Relaxed structures: Pm-3m ScAl3(100) on I4/mmm SnF4(001)

1 cell of ScAl3(100) on 1 of SnF4(001), with [001] along [100]; the film is strained by −0.4% and −0.4% in the plane and +0.5% along its normal. The learned potential PET-MAD placed the film on the substrate, for up to three pairs of terminations. DFT then relaxed up to 6 Å on each side of the interface, with the rest of the substrate held and the rest of the film rigid, and the same atoms of each slab alone.

The interface (9 Al, 20 F, 3 Sc and 5 Sn atoms), relaxed in r2SCAN+rVV10:
37
Lattice="4.0647 0 0 0 4.0647 0 0 0 46.08" pbc="T T F"
F 4.053 0 7.13
F 4.063 2.03 8.992
F 2.028 4.061 8.993
Sn 4.061 4.061 9.007
F 4.061 0.003 10.898
F 2.03 2.034 11.03
F 2.032 0 12.922
F 0 2.032 12.922
Sn 2.032 2.032 12.922
F 0 0 14.825
F 2.032 2.032 14.822
Sn 0 0 16.725
F 2.032 0 16.725
F 0 2.032 16.725
F 0 0 18.625
F 2.032 2.032 18.628
F 2.032 0 20.528
F 0 2.032 20.528
Sn 2.032 2.032 20.528
F 0.002 0.005 22.326
F 2.033 2.032 22.434
Sn 0.009 0.018 24.25
F 2.041 0.014 24.519
F 0.007 2.05 24.518
F 0.011 0.019 26.344
Sc 0.014 0.02 28.35
Al 2.046 2.053 28.735
Al 2.046 0.021 30.579
Al 0.014 2.053 30.579
Sc 0.014 0.021 32.67
Al 2.047 2.054 32.656
Al 2.049 0.022 34.73
Al 0.013 2.053 34.731
Sc 0.013 0.021 36.763
Al 2.047 2.054 36.822
Al 2.046 0.023 38.869
Al 0.016 2.052 38.869

The strained slab of Pm-3m ScAl3(100) alone (9 Al and 3 Sc atoms), relaxed in r2SCAN+rVV10:
12
Lattice="4.0647 0 0 0 4.0647 0 0 0 24" pbc="T T F"
Sc 0.019 0.031 6.837
Al 2.051 2.063 6.971
Al 2.051 0.03 8.9
Al 0.019 2.063 8.9
Sc 0.019 0.03 10.952
Al 2.051 2.063 10.967
Al 2.053 0.031 13.008
Al 0.017 2.062 13.009
Sc 0.018 0.029 15.041
Al 2.051 2.063 15.101
Al 2.05 0.032 17.148
Al 0.02 2.06 17.148

The interface (9 Al, 20 F, 3 Sc and 5 Sn atoms), relaxed in r2SCAN+rVV10:
37
Lattice="4.0647 0 0 0 4.0647 0 0 0 44.8" pbc="T T F"
F 4.053 0 6.629
F 4.063 2.03 8.492
F 2.028 4.061 8.492
Sn 4.061 4.061 8.507
F 4.061 0.003 10.397
F 2.03 2.034 10.53
F 2.032 0 12.421
F 0 2.032 12.421
Sn 2.032 2.032 12.421
F 0 0 14.324
F 2.032 2.032 14.321
Sn 0 0 16.224
F 2.032 0 16.224
F 0 2.032 16.224
F 0 0 18.124
F 2.032 2.032 18.127
F 2.032 0 20.027
F 0 2.032 20.027
Sn 2.032 2.032 20.027
F 0.014 0.015 21.852
F 2.034 2.035 21.938
Sn 0.065 0.074 23.776
F 2.097 0.063 24.089
F 0.052 2.106 24.106
F 0.071 0.081 25.968
Al 0.08 0.093 27.756
Al 2.111 2.124 27.98
Al 2.112 0.093 29.848
Sc 0.079 2.126 29.908
Al 0.08 0.094 31.955
Al 2.112 2.127 31.979
Al 2.113 0.095 34.019
Sc 0.08 2.126 34.014
Al 0.082 0.096 36.091
Al 2.115 2.132 36.091
Al 2.113 0.098 38.127
Sc 0.081 2.129 38.104

The strained slab of Pm-3m ScAl3(100) alone (9 Al and 3 Sc atoms), relaxed in r2SCAN+rVV10:
12
Lattice="4.0647 0 0 0 4.0647 0 0 0 24" pbc="T T F"
Al 0.083 0.099 6.847
Al 2.115 2.132 6.847
Al 2.115 0.1 8.867
Sc 0.083 2.132 8.939
Al 0.083 0.099 10.994
Al 2.115 2.132 10.994
Al 2.116 0.1 13.04
Sc 0.083 2.131 13.036
Al 0.085 0.102 15.113
Al 2.118 2.137 15.112
Al 2.116 0.103 17.148
Sc 0.084 2.134 17.125
